Relaxed point defects in TiC2Sc2 (P-3m1)

Each is one defect in a periodic cell, named by the atoms that it adds and removes. Nearby atoms may have rearranged, and its site needn't be the most stable one. Unless it was free, the lattice is the bulk crystal's, which may come from another functional.

One interstitial H atom (C14HSc14Ti7, net moment 1.5 μB), relaxed in r2SCAN with the lattice free:
36
Lattice="0 0 -8.0151 -6.4368 -5.5744 0 -1.6092 8.3616 0" pbc="T T T"
C -6.435 -3.718 -6.791
C -4.826 -0.929 -6.803
C -1.606 -0.929 -6.791
C -6.436 1.859 -6.791
C -3.212 1.859 -6.8
C -4.827 4.641 -6.8
C -1.61 4.649 -6.8
Sc -3.224 -1.866 -5.605
Sc -6.437 -1.847 -5.605
Sc -4.815 0.926 -5.605
Sc -1.61 0.93 -5.603
Sc -6.432 3.718 -5.603
Sc -3.216 3.716 -5.599
Sc -1.607 6.5 -5.603
H -8.044 2.787 -4.046
Sc -6.435 -3.713 -2.489
Sc -4.826 -0.929 -2.493
Sc -1.61 -0.931 -2.489
Sc -6.432 1.857 -2.489
Sc -3.227 1.861 -2.487
Sc -1.605 4.635 -2.487
Sc -4.817 4.653 -2.487
C -6.432 -1.862 -1.292
C -3.214 -1.854 -1.292
C -4.83 0.929 -1.292
C -1.606 0.928 -1.301
C -6.436 3.716 -1.301
C -3.216 3.716 -1.289
C -1.607 6.505 -1.301
Ti -4.828 -2.787 -0.04
Ti -6.434 0.002 -0.04
Ti -3.215 -0.002 -0.04
Ti -8.044 2.787 -0.038
Ti -4.827 2.789 -0.037
Ti -1.608 2.785 -0.037
Ti -3.214 5.575 -0.037
